Relaxed structures from a DFT study of Si on In's site at the In core of the 90° Shockley partial in InP (F-43m)

They can include metastable forms and reference structures, such as a clean host or a free molecule. Learned potentials proposed many of the starting structures, and made any amorphous part.

The defect in the dipole's cell (In287P288Si, charge -1), relaxed in r2SCAN with forces of up to 0.12 eV/Å left:
576
Lattice="20.4103 -20.5032 0.021 22.9027 20.5032 -0.0398 0 0 16.707" pbc="T T T"
P 21.222 -17.522 0.018
In 23.61 -16.655 0.02
P 16.275 -14.091 0.019
P 23.508 -14.097 0.009
In 18.693 -13.242 0.017
P 11.415 -10.664 0.03
P 18.672 -10.678 0.012
In 21.086 -9.825 0.007
P 21.135 -7.265 0.007
In 16.336 -6.399 0.002
In 23.545 -6.401 -0.001
In 30.701 -6.439 0.011
In 8.967 -6.347 0.026
P 30.767 -3.884 -0.008
P 37.686 -3.921 -0.002
P 8.878 -3.774 0.023
P 16.487 -3.844 0
P 23.69 -3.841 -0.005
In 3.969 -2.978 0.019
In 18.934 -2.989 0.001
P 19.358 -0.453 -0.004
In 1.144 0.428 0.02
In 8.205 0.44 0.003
P 36.877 2.935 0.003
P 22.071 2.989 -0.014
In 39.284 3.847 -0.014
In 17.379 3.9 -0.012
In 24.494 3.864 -0.018
P 17.437 6.438 -0.003
P 24.602 6.421 -0.01
P 31.881 6.359 0.034
In 34.305 7.248 0
In 19.831 7.284 -0.011
In 27.027 7.268 -0.004
P 19.839 9.833 -0.003
P 27.059 9.834 -0.006
In 15.043 10.625 0.02
In 22.237 10.694 -0.011
In 29.48 10.696 0.009
P 22.186 13.25 -0.013
P 29.455 13.266 -0.009
In 17.387 14.038 -0.008
In 24.589 14.105 -0.015
P 24.464 16.662 -0.026
In 19.632 17.499 -0.023
P 3.58 -0.435 0.072
In 31.878 3.771 0.094
P 15.005 13.168 0.069
In 33.163 -3.059 0.236
In 14.596 0.571 0.199
P 33.91 -0.622 0.844
In 12.075 0.596 1.371
P 35.991 -0.597 1.803
P 12.736 -3.685 1.904
In 12.665 -6.277 2.025
P 30.022 -0.495 1.986
In 25.378 0.44 1.991
P 11.417 3.015 1.985
In 6.742 3.907 2.047
In 13.778 3.934 2.043
In 9.075 7.258 2.008
P 17.622 -17.509 2.107
In 20.028 -16.652 2.108
P 19.91 -14.095 2.102
P 27.084 -14.056 2.065
In 15.023 -13.268 2.109
In 22.313 -13.241 2.098
P 15.032 -10.682 2.102
P 22.283 -10.685 2.093
P 29.457 -10.702 2.061
In 31.864 -9.902 2.079
In 10.213 -9.76 2.12
In 17.459 -9.825 2.103
In 24.681 -9.82 2.089
P 31.851 -7.369 2.078
P 17.514 -7.256 2.107
P 24.719 -7.268 2.086
P 10.232 -7.167 2.111
In 19.942 -6.406 2.097
In 27.121 -6.423 2.079
P 27.222 -3.868 2.069
P 5.237 -3.809 2.115
P 20.094 -3.845 2.103
In 36.519 -3.099 2.103
In 22.522 -2.97 2.081
In 29.62 -3.033 2.075
In 15.27 -2.933 2.06
P 15.906 -0.451 2.141
P 22.929 -0.429 2.065
In 4.831 0.433 2.134
In 18.278 0.426 2.112
In 40.861 0.442 2.064
P 4.392 2.974 2.079
P 18.502 2.981 2.078
P 25.705 2.988 2.059
In 35.547 3.706 2.096
In 28.168 3.816 2.064
In 20.898 3.856 2.078
P 35.506 6.316 2.076
P 21.003 6.412 2.079
P 28.243 6.389 2.078
P 13.84 6.464 2.074
In 30.678 7.239 2.125
In 16.246 7.262 2.088
In 23.407 7.281 2.08
P 16.245 9.803 2.105
P 23.438 9.84 2.08
P 30.705 9.827 2.096
In 18.635 10.668 2.088
In 25.85 10.7 2.081
P 18.584 13.217 2.089
P 25.818 13.263 2.076
In 20.97 14.089 2.077
In 28.233 14.131 2.084
P 20.842 16.642 2.063
In 23.226 17.511 2.059
P 22.867 20.059 2.056
In 34.231 -6.526 2.202
In 7.657 -2.912 2.156
P 7.308 -0.364 2.236
P 33.035 2.873 2.23
P 34.17 -3.996 2.354
In 32.357 0.384 2.607
P 12.271 -0.411 3.797
In 28.825 0.418 4.033
In 37.137 0.414 4.001
P 30.644 -4.071 4.144
In 11.631 -2.88 4.082
P 26.43 -0.442 4.132
P 39.625 -0.437 4.105
P 14.915 2.967 4.112
P 7.874 3.102 4.145
In 10.263 3.934 4.094
P 10.262 6.472 4.106
In 19.649 17.529 4.147
P 21.229 -17.522 4.193
In 23.623 -16.662 4.193
P 16.275 -14.097 4.194
P 23.509 -14.108 4.183
In 18.693 -13.247 4.19
In 25.9 -13.248 4.174
P 11.416 -10.673 4.2
P 18.674 -10.684 4.187
P 25.857 -10.7 4.172
In 28.258 -9.88 4.154
In 13.826 -9.757 4.177
In 21.087 -9.831 4.182
P 21.136 -7.272 4.18
P 28.254 -7.34 4.163
P 13.85 -7.165 4.151
In 30.667 -6.589 4.171
In 16.304 -6.363 4.189
In 23.543 -6.405 4.173
In 9.026 -6.24 4.204
P 37.708 -3.894 4.201
P 16.419 -3.798 4.196
P 23.681 -3.85 4.168
P 9.065 -3.632 4.211
In 3.945 -2.989 4.194
In 18.889 -2.967 4.181
In 26.09 -2.989 4.158
P 3.573 -0.443 4.173
P 19.336 -0.434 4.249
In 1.156 0.43 4.162
In 14.67 0.398 4.189
In 21.772 0.436 4.181
P 29.355 2.943 4.176
P 22.077 2.986 4.163
P 36.859 2.968 4.17
In 17.306 3.831 4.156
In 39.285 3.839 4.152
In 24.502 3.852 4.151
P 17.408 6.387 4.173
P 24.613 6.417 4.16
P 31.876 6.353 4.235
In 34.306 7.235 4.168
In 12.658 7.287 4.162
In 19.804 7.253 4.167
In 27.036 7.277 4.161
P 12.647 9.822 4.165
P 19.828 9.808 4.171
P 27.079 9.849 4.164
In 15.055 10.62 4.2
In 22.224 10.68 4.168
In 29.501 10.731 4.176
P 15.028 13.154 4.246
P 22.177 13.237 4.165
P 29.508 13.315 4.165
In 17.393 14.059 4.182
In 24.578 14.095 4.162
P 24.447 16.65 4.151
In 31.859 3.764 4.313
In 32.939 -3.115 4.434
In 8.361 0.59 4.408
P 32.25 -0.639 5.075
In 10.848 0.596 5.649
P 30.174 -0.642 5.937
In 29.588 -3.132 6.221
P 36.141 -0.483 6.152
In 40.862 0.432 6.184
In 25.339 0.454 6.247
P 11.437 3.042 6.157
P 25.683 3 6.249
In 20.881 3.838 6.246
In 13.825 3.862 6.215
In 28.132 3.85 6.238
P 13.841 6.414 6.233
In 9.067 7.28 6.206
In 23.403 7.264 6.247
P 25.803 13.241 6.248
In 28.215 14.102 6.247
P 20.847 16.654 6.239
In 23.234 17.525 6.241
P 22.903 20.077 6.225
P 17.609 -17.516 6.282
In 20.021 -16.664 6.283
P 19.905 -14.104 6.279
P 27.085 -14.066 6.274
In 22.312 -13.253 6.275
In 15.061 -13.215 6.28
P 22.28 -10.695 6.271
P 29.455 -10.682 6.25
P 15.041 -10.638 6.268
In 31.859 -9.872 6.277
In 10.213 -9.766 6.288
In 17.471 -9.812 6.271
In 24.679 -9.834 6.261
P 24.709 -7.282 6.261
P 31.849 -7.338 6.284
P 10.227 -7.175 6.288
P 17.52 -7.25 6.265
In 27.115 -6.459 6.256
In 34.241 -6.515 6.348
In 19.947 -6.404 6.266
In 12.662 -6.291 6.268
P 27.192 -3.908 6.253
P 5.204 -3.847 6.274
P 20.093 -3.848 6.259
P 12.728 -3.704 6.27
In 22.52 -2.978 6.257
In 36.504 -3.024 6.271
In 7.612 -2.928 6.276
In 15.232 -2.91 6.306
P 6.996 -0.439 6.334
P 22.924 -0.439 6.268
In 4.629 0.424 6.312
In 18.076 0.432 6.313
P 4.382 2.981 6.266
P 18.469 2.973 6.252
In 35.634 3.839 6.285
In 6.749 3.89 6.258
P 20.996 6.399 6.253
P 28.23 6.414 6.258
P 35.551 6.407 6.261
In 16.236 7.251 6.263
In 30.666 7.263 6.302
P 16.246 9.795 6.287
P 23.432 9.825 6.253
P 30.698 9.842 6.271
In 18.637 10.658 6.26
In 25.845 10.68 6.252
P 18.594 13.207 6.261
In 20.974 14.098 6.253
P 34.188 -3.981 6.445
P 15.6 -0.368 6.432
P 33.215 2.936 6.407
In 33.813 0.438 6.796
P 10.595 -0.413 8.043
In 29.118 0.426 8.162
In 37.35 0.391 8.212
In 10.283 3.911 8.24
In 28.281 -9.831 8.342
P 28.303 -7.281 8.349
In 23.546 -6.402 8.35
P 30.77 -3.885 8.346
P 23.69 -3.843 8.344
In 26.1 -2.966 8.333
In 11.267 -2.885 8.265
P 26.621 -0.439 8.255
P 39.756 -0.447 8.304
In 21.733 0.439 8.335
P 7.936 2.979 8.318
P 22.06 2.986 8.34
P 29.391 2.971 8.301
P 14.986 3.094 8.335
In 39.285 3.849 8.338
In 17.368 3.894 8.347
In 24.485 3.86 8.336
P 24.596 6.417 8.344
P 10.258 6.45 8.29
In 12.66 7.259 8.315
In 19.832 7.282 8.344
P 12.653 9.795 8.33
P 27.053 9.827 8.348
In 22.238 10.693 8.343
P 22.187 13.249 8.341
P 29.441 13.252 8.345
In 17.391 14.042 8.345
In 24.591 14.105 8.338
P 24.467 16.662 8.328
In 19.636 17.501 8.33
P 21.226 -17.522 8.376
In 23.617 -16.659 8.373
P 16.276 -14.089 8.369
P 23.515 -14.101 8.365
In 18.694 -13.241 8.367
In 25.898 -13.209 8.352
P 11.414 -10.659 8.383
P 18.672 -10.677 8.361
P 25.876 -10.662 8.351
In 13.832 -9.777 8.366
In 21.087 -9.826 8.357
P 21.136 -7.266 8.355
P 13.876 -7.195 8.35
In 8.949 -6.36 8.378
In 16.325 -6.39 8.358
In 30.703 -6.44 8.364
P 37.69 -3.918 8.351
P 8.856 -3.802 8.381
P 16.47 -3.834 8.353
In 3.973 -2.977 8.373
In 18.919 -2.985 8.355
P 19.314 -0.447 8.358
In 1.15 0.429 8.388
In 8.202 0.405 8.397
P 36.878 2.936 8.356
In 31.878 3.772 8.446
P 17.439 6.436 8.351
P 31.881 6.361 8.387
In 27.021 7.263 8.35
In 34.304 7.252 8.353
P 19.841 9.832 8.351
In 15.048 10.636 8.373
In 29.472 10.686 8.363
P 15.008 13.177 8.423
P 3.584 -0.435 8.458
In 33.166 -3.06 8.59
In 14.527 0.588 8.603
P 33.913 -0.621 9.198
In 12.022 0.636 9.874
P 35.992 -0.598 10.148
P 12.727 -3.641 10.328
P 30.024 -0.496 10.336
In 25.377 0.44 10.337
P 11.417 3.082 10.343
P 27.091 -14.072 10.428
In 22.312 -13.241 10.447
P 22.284 -10.684 10.443
P 29.456 -10.694 10.429
In 31.865 -9.9 10.436
In 24.683 -9.821 10.438
P 31.851 -7.367 10.435
P 24.72 -7.268 10.436
In 19.944 -6.409 10.445
In 27.123 -6.425 10.431
In 12.659 -6.248 10.412
P 27.223 -3.87 10.42
P 20.097 -3.848 10.447
In 22.523 -2.971 10.429
In 29.621 -3.034 10.427
In 15.276 -2.935 10.428
P 22.929 -0.43 10.407
In 40.855 0.443 10.419
P 4.401 2.973 10.438
P 18.496 2.976 10.435
P 25.705 2.988 10.409
In 35.546 3.707 10.447
In 28.168 3.816 10.415
In 6.758 3.886 10.378
In 20.895 3.853 10.434
In 13.787 3.966 10.389
P 35.505 6.317 10.428
P 21 6.41 10.436
P 28.243 6.39 10.43
P 13.845 6.489 10.427
In 9.072 7.27 10.383
In 16.254 7.272 10.438
In 23.405 7.279 10.435
P 23.437 9.839 10.435
In 18.639 10.671 10.44
In 25.849 10.7 10.436
P 18.586 13.22 10.442
P 25.818 13.263 10.431
In 20.972 14.09 10.43
In 28.233 14.133 10.436
P 20.842 16.643 10.418
In 23.226 17.511 10.413
P 22.858 20.058 10.413
P 17.622 -17.508 10.46
In 20.027 -16.651 10.46
P 19.91 -14.094 10.453
In 15.022 -13.267 10.459
P 15.032 -10.681 10.45
In 10.215 -9.757 10.475
In 17.46 -9.827 10.452
P 17.516 -7.258 10.453
P 10.232 -7.162 10.464
P 5.237 -3.806 10.472
In 36.519 -3.101 10.455
In 7.656 -2.901 10.507
P 15.851 -0.443 10.538
In 4.846 0.433 10.52
In 18.241 0.422 10.488
In 30.679 7.24 10.479
P 16.249 9.811 10.458
P 30.706 9.828 10.45
In 34.232 -6.525 10.557
P 33.034 2.873 10.583
P 34.169 -3.995 10.71
P 7.335 -0.349 10.667
In 32.356 0.385 10.959
P 12.146 -0.273 12.429
In 28.827 0.419 12.381
In 37.126 0.413 12.357
In 10.266 3.935 12.44
P 21.228 -17.519 12.546
In 23.621 -16.655 12.54
P 16.274 -14.101 12.542
P 23.503 -14.103 12.536
In 18.691 -13.248 12.54
In 25.893 -13.245 12.521
P 18.675 -10.686 12.536
P 25.854 -10.697 12.525
In 28.253 -9.873 12.516
In 13.83 -9.768 12.529
In 21.087 -9.832 12.532
P 21.139 -7.274 12.529
P 28.252 -7.336 12.52
P 13.862 -7.176 12.506
In 30.665 -6.588 12.527
In 16.317 -6.376 12.542
In 23.544 -6.404 12.522
P 30.642 -4.07 12.499
P 16.442 -3.813 12.545
P 23.683 -3.849 12.517
In 3.942 -2.991 12.547
In 18.908 -2.975 12.533
In 26.092 -2.988 12.507
In 11.585 -2.826 12.489
P 3.556 -0.446 12.533
P 26.433 -0.442 12.478
P 39.613 -0.439 12.456
In 1.143 0.433 12.519
In 21.789 0.436 12.526
P 29.356 2.943 12.527
P 14.917 2.98 12.46
P 22.084 2.986 12.514
P 36.855 2.966 12.522
P 7.884 3.112 12.512
In 17.317 3.835 12.515
In 39.282 3.837 12.503
In 24.508 3.854 12.502
P 17.404 6.388 12.528
P 24.615 6.418 12.514
P 10.268 6.466 12.482
In 34.307 7.234 12.522
In 12.663 7.286 12.521
In 19.803 7.254 12.523
In 27.038 7.278 12.514
P 12.646 9.819 12.524
P 19.826 9.807 12.526
P 27.08 9.85 12.518
In 22.223 10.679 12.523
In 29.502 10.731 12.529
P 22.175 13.236 12.52
P 29.509 13.317 12.519
In 17.391 14.057 12.537
In 24.577 14.094 12.516
P 24.444 16.649 12.506
In 19.645 17.528 12.5
P 11.418 -10.674 12.554
In 9.029 -6.249 12.557
P 37.705 -3.896 12.555
P 9.053 -3.637 12.569
P 19.359 -0.443 12.59
In 14.649 0.428 12.604
P 31.876 6.353 12.588
In 15.055 10.618 12.555
P 15.027 13.151 12.601
In 31.86 3.764 12.666
In 32.936 -3.115 12.789
In 8.407 0.64 12.843
P 32.247 -0.638 13.428
Si 10.823 0.669 14.04
P 30.172 -0.641 14.289
P 36.136 -0.485 14.51
In 40.847 0.431 14.537
P 11.39 2.855 14.476
P 17.605 -17.517 14.634
In 20.016 -16.662 14.635
P 19.9 -14.103 14.632
P 27.078 -14.051 14.626
In 15.064 -13.225 14.631
In 22.305 -13.25 14.627
P 15.048 -10.652 14.616
P 22.275 -10.692 14.624
P 29.454 -10.684 14.609
In 31.858 -9.875 14.634
In 10.216 -9.768 14.643
In 17.475 -9.82 14.624
In 24.673 -9.829 14.612
P 17.531 -7.259 14.617
P 24.705 -7.278 14.614
P 31.848 -7.341 14.64
P 10.234 -7.174 14.642
In 27.111 -6.453 14.611
In 19.955 -6.409 14.618
In 12.675 -6.31 14.617
P 20.106 -3.853 14.613
P 27.188 -3.902 14.607
P 5.202 -3.845 14.628
P 12.767 -3.718 14.594
In 29.585 -3.131 14.575
In 22.53 -2.979 14.609
In 36.501 -3.026 14.626
In 7.61 -2.941 14.629
P 22.941 -0.44 14.613
In 4.633 0.439 14.644
In 25.351 0.456 14.596
P 4.379 2.992 14.616
P 18.485 2.975 14.604
P 25.689 3.001 14.602
In 13.813 3.791 14.576
In 20.895 3.842 14.599
In 35.632 3.835 14.639
In 6.738 3.913 14.615
In 28.136 3.852 14.591
P 13.808 6.354 14.59
P 21 6.402 14.607
P 28.233 6.416 14.611
P 35.551 6.404 14.615
In 16.21 7.218 14.618
In 9.064 7.279 14.57
In 23.407 7.267 14.601
P 16.231 9.769 14.64
P 23.435 9.827 14.608
P 30.701 9.844 14.625
In 18.624 10.644 14.614
In 25.847 10.682 14.607
P 18.587 13.195 14.615
P 25.805 13.243 14.602
In 20.967 14.092 14.607
In 28.219 14.103 14.602
P 20.84 16.649 14.592
In 23.227 17.522 14.594
P 22.886 20.073 14.574
In 34.24 -6.518 14.702
In 15.273 -2.922 14.653
P 7.01 -0.445 14.671
In 18.135 0.431 14.659
In 30.668 7.264 14.656
P 34.185 -3.984 14.8
P 15.674 -0.385 14.771
P 33.213 2.934 14.76
In 33.806 0.436 15.153
P 10.604 -0.351 16.121
In 11.294 -2.883 16.536
In 29.12 0.426 16.518
P 26.622 -0.436 16.613
In 37.345 0.388 16.571
In 10.276 3.846 16.605
P 10.264 6.395 16.625
In 25.885 -13.197 16.704
P 25.87 -10.653 16.703
In 13.839 -9.799 16.713
In 28.276 -9.825 16.695
P 28.299 -7.276 16.702
P 13.893 -7.222 16.687
In 26.1 -2.963 16.69
P 39.751 -0.449 16.66
In 21.765 0.44 16.684
P 7.907 2.996 16.676
P 29.392 2.971 16.655
P 15.001 3.087 16.691
In 12.656 7.239 16.674
P 12.649 9.776 16.682
